Relaxed structures: F-43m VFeSb(100) on P42/nmc ZrO2(001)

4 cells of VFeSb(100) on 5 of ZrO2(001), with [01-1] along [120]; the film is strained by −0.9% and −0.9% in the plane and +0.7% along its normal. The learned potential PET-MAD placed the film on the substrate, for up to three pairs of terminations. DFT then relaxed up to 6 Å on each side of the interface, with the rest of the substrate held and the rest of the film rigid, and the same atoms of each slab alone.

The interface (32 Fe, 70 O, 32 Sb, 32 V and 35 Zr atoms), relaxed in r2SCAN+rVV10:
201
Lattice="3.5958 7.1917 0 -7.1917 3.5958 0 0 0 56" pbc="T T F"
O -5.412 3.603 7.361
O -1.817 3.603 7.361
O 1.779 3.603 7.361
O -1.817 7.199 7.361
O 1.779 7.199 7.361
Zr -1.815 1.804 8.309
Zr -5.41 5.4 8.309
Zr -1.815 5.4 8.309
Zr 1.781 5.4 8.309
Zr -1.815 8.995 8.309
O -3.612 1.808 9.246
O -0.016 1.808 9.246
O -3.612 5.404 9.246
O -0.016 5.404 9.246
O -3.612 9 9.246
O -5.41 3.605 9.978
O -1.815 3.605 9.978
O 1.781 3.605 9.978
O -1.815 7.201 9.978
O 1.781 7.201 9.978
Zr -3.615 3.597 10.948
Zr -0.019 3.597 10.948
Zr -3.615 7.193 10.948
Zr -0.019 7.193 10.948
Zr 3.577 7.193 10.948
O -0.006 1.799 11.954
O -3.602 5.395 11.954
O -0.006 5.395 11.954
O -3.602 8.991 11.954
O -0.006 8.991 11.954
O -5.395 3.596 12.558
O -1.799 3.596 12.558
O 1.796 3.596 12.558
O -1.8 7.192 12.558
O 1.796 7.192 12.558
Zr -1.798 1.798 13.568
Zr -5.394 5.394 13.568
Zr -1.798 5.394 13.568
Zr 1.798 5.394 13.568
Zr -1.798 8.99 13.568
O -3.596 1.798 14.609
O 0 1.798 14.609
O -3.596 5.394 14.609
O 0 5.394 14.609
O -3.596 8.99 14.609
O -5.394 3.596 15.127
O -1.798 3.596 15.127
O 1.798 3.596 15.127
O -1.798 7.192 15.127
O 1.798 7.192 15.127
Zr 0 0 16.169
Zr -3.596 3.596 16.169
Zr 0 3.596 16.169
Zr -3.596 7.192 16.169
Zr 0 7.192 16.169
O -3.596 1.798 17.21
O 0 1.798 17.21
O -3.596 5.394 17.21
O 0 5.394 17.21
O -3.596 8.99 17.21
O -5.394 3.596 17.728
O -1.798 3.596 17.728
O 1.798 3.596 17.728
O -1.798 7.192 17.728
O 1.798 7.192 17.728
Zr -1.798 1.798 18.769
Zr -5.394 5.394 18.769
Zr -1.798 5.394 18.769
Zr 1.798 5.394 18.769
Zr -1.798 8.99 18.769
O -0.001 1.815 19.816
O -3.605 5.419 19.798
O -0.008 5.399 19.806
O -3.595 8.99 19.762
O 0.005 8.951 19.758
O -5.392 3.627 20.348
O -1.82 3.614 20.362
O 1.785 3.619 20.386
O -1.799 7.194 20.401
O 1.809 7.2 20.356
Zr 0.013 0.086 21.381
Zr -3.614 3.718 21.395
Zr -0.033 3.65 21.391
Zr -3.601 7.213 21.37
Zr 0.03 7.258 21.376
O -3.607 9.03 22.309
O -0.177 9.073 22.28
O -0.106 1.863 22.422
O -0.021 5.441 22.422
O -3.545 5.469 22.4
O -1.764 3.691 23.014
O -5.493 3.771 23
O 1.68 7.298 23.002
O 1.757 3.561 23.076
O -1.845 7.23 23.208
Zr -1.761 1.912 23.949
Zr 1.742 5.428 23.881
Zr -1.84 9.12 23.898
Zr -1.773 5.426 24.115
Zr -5.444 5.459 24.186
O -3.635 2.221 24.711
O -3.653 9.539 24.739
O -3.616 4.918 24.882
O 0.117 5.662 25.113
O -0.138 1.944 25.16
Fe -3.08 3.388 26.093
Fe -4.219 8.615 26.227
V 1.04 5.655 26.971
V -0.96 2.374 27.091
Sb -5.258 6.617 27.248
Sb -1.79 5.148 27.339
Sb -0.001 8.44 27.375
V -2.636 7.742 27.536
Sb -3.35 10.53 27.456
V -4.384 4.053 27.553
Fe 0.085 4.093 28.565
Fe 1.918 7.755 28.723
Fe -3.527 5.929 28.934
Fe -1.664 9.475 28.927
Sb 1.002 5.884 30.126
Sb -0.78 2.348 30.17
V -1.711 5.02 30.232
V -5.285 6.794 30.212
V 0.131 8.585 30.238
Sb -4.392 4.096 30.323
Sb -2.59 7.709 30.323
V -3.502 10.411 30.266
Fe -2.59 3.211 31.685
Fe -6.186 5.009 31.685
Fe -0.792 6.807 31.685
Fe -4.388 8.605 31.685
V -0.792 2.311 33.129
V -4.388 4.109 33.129
Sb -1.691 5.009 33.129
V 1.006 5.907 33.129
Sb -5.287 6.807 33.129
V -2.59 7.705 33.129
Sb 0.107 8.605 33.129
Sb -3.489 10.403 33.129
Fe 0.107 4.11 34.575
Fe -3.489 5.908 34.575
Fe 1.905 7.706 34.575
Fe -1.691 9.504 34.575
Sb -0.792 2.312 36.02
Sb -4.388 4.11 36.02
V -1.691 5.008 36.019
Sb 1.006 5.908 36.02
V -5.287 6.806 36.019
Sb -2.59 7.706 36.02
V 0.107 8.604 36.019
V -3.489 10.402 36.019
Fe -2.59 3.211 37.465
Fe -6.186 5.009 37.465
Fe -0.792 6.807 37.465
Fe -4.388 8.605 37.465
V -0.792 2.311 38.91
V -4.388 4.109 38.91
Sb -1.691 5.009 38.91
V 1.006 5.907 38.91
Sb -5.287 6.807 38.91
V -2.59 7.705 38.91
Sb 0.107 8.605 38.91
Sb -3.489 10.403 38.91
Fe 0.107 4.11 40.356
Fe -3.489 5.908 40.356
Fe 1.905 7.706 40.356
Fe -1.691 9.504 40.356
Sb -0.792 2.312 41.8
Sb -4.388 4.11 41.8
V -1.691 5.008 41.8
Sb 1.006 5.908 41.8
V -5.287 6.806 41.8
Sb -2.59 7.706 41.8
V 0.107 8.604 41.8
V -3.489 10.402 41.8
Fe -2.59 3.211 43.246
Fe -6.186 5.009 43.246
Fe -0.792 6.807 43.246
Fe -4.388 8.605 43.246
Sb -1.689 5.007 44.649
Sb -5.283 6.806 44.648
Sb 0.111 8.604 44.648
Sb -3.487 10.4 44.649
V -0.788 2.311 44.746
V -4.385 4.108 44.747
V 1.009 5.906 44.747
V -2.586 7.704 44.746
Fe 0.112 4.111 46.138
Fe -3.487 5.909 46.137
Fe 1.907 7.707 46.137
Fe -1.686 9.505 46.138
V -6.939 3.497 47.374
V -1.545 5.295 47.374
V -5.427 6.518 47.372
V -0.033 8.316 47.372
Sb -1.089 2.465 47.775
Sb -4.084 3.964 47.776
Sb 1.31 5.762 47.776
Sb -2.886 7.859 47.775
Fe -6.183 5.007 48.705
Fe -0.789 6.805 48.705

The strained slab of F-43m VFeSb(100) alone (32 Fe, 32 Sb and 32 V atoms), relaxed in r2SCAN+rVV10:
96
Lattice="3.5958 7.1917 0 -7.1917 3.5958 0 0 0 35.84" pbc="T T F"
Fe -2.608 3.286 6.691
Fe -4.408 8.681 6.691
Sb -6.957 3.591 7.612
Sb -1.563 5.388 7.612
Sb -5.462 6.582 7.611
Sb -0.068 8.38 7.612
V -1.134 2.548 8.021
V -4.095 4.029 8.021
V 1.3 5.826 8.021
V -2.932 7.942 8.021
Fe 0.085 4.187 9.238
Fe -3.512 5.983 9.237
Fe 1.882 7.781 9.237
Fe -1.713 9.581 9.237
V -1.715 5.078 10.614
V -5.306 6.887 10.614
V 0.088 8.685 10.614
V -3.513 10.472 10.614
Sb -0.803 2.381 10.746
Sb -4.418 4.189 10.747
Sb 0.976 5.987 10.747
Sb -2.601 7.775 10.746
Fe -2.614 3.278 12.14
Fe -6.21 5.076 12.14
Fe -0.816 6.874 12.14
Fe -4.412 8.672 12.14
V -0.816 2.378 13.584
V -4.412 4.176 13.584
Sb -1.715 5.076 13.585
V 0.982 5.974 13.584
Sb -5.311 6.874 13.585
V -2.614 7.772 13.584
Sb 0.083 8.672 13.585
Sb -3.513 10.47 13.585
Fe 0.083 4.177 15.03
Fe -3.513 5.975 15.03
Fe 1.881 7.773 15.03
Fe -1.715 9.571 15.03
Sb -0.816 2.379 16.475
Sb -4.412 4.177 16.475
V -1.715 5.075 16.475
Sb 0.982 5.975 16.475
V -5.311 6.873 16.475
Sb -2.614 7.773 16.475
V 0.083 8.671 16.475
V -3.513 10.469 16.475
Fe -2.614 3.278 17.921
Fe -6.21 5.076 17.921
Fe -0.816 6.874 17.921
Fe -4.412 8.672 17.921
V -0.816 2.378 19.365
V -4.412 4.176 19.365
Sb -1.715 5.076 19.365
V 0.982 5.974 19.365
Sb -5.311 6.874 19.365
V -2.614 7.772 19.365
Sb 0.083 8.672 19.365
Sb -3.513 10.47 19.365
Fe 0.083 4.177 20.811
Fe -3.513 5.975 20.811
Fe 1.881 7.773 20.811
Fe -1.715 9.571 20.811
Sb -0.816 2.379 22.256
Sb -4.412 4.177 22.256
V -1.715 5.075 22.255
Sb 0.982 5.975 22.256
V -5.311 6.873 22.255
Sb -2.614 7.773 22.256
V 0.083 8.671 22.255
V -3.513 10.469 22.255
Fe -2.614 3.278 23.701
Fe -6.21 5.076 23.701
Fe -0.816 6.874 23.701
Fe -4.412 8.672 23.701
Sb -1.712 5.074 25.104
Sb -5.307 6.874 25.104
Sb 0.087 8.671 25.104
Sb -3.51 10.468 25.104
V -0.812 2.378 25.201
V -4.408 4.175 25.202
V 0.986 5.973 25.202
V -2.61 7.771 25.201
Fe 0.089 4.178 26.594
Fe -3.51 5.976 26.593
Fe 1.884 7.774 26.593
Fe -1.709 9.572 26.594
V -6.962 3.565 27.829
V -1.568 5.362 27.829
V -5.451 6.585 27.828
V -0.057 8.383 27.828
Sb -1.112 2.532 28.23
Sb -4.108 4.031 28.231
Sb 1.286 5.829 28.231
Sb -2.91 7.926 28.23
Fe -6.207 5.074 29.16
Fe -0.813 6.872 29.16
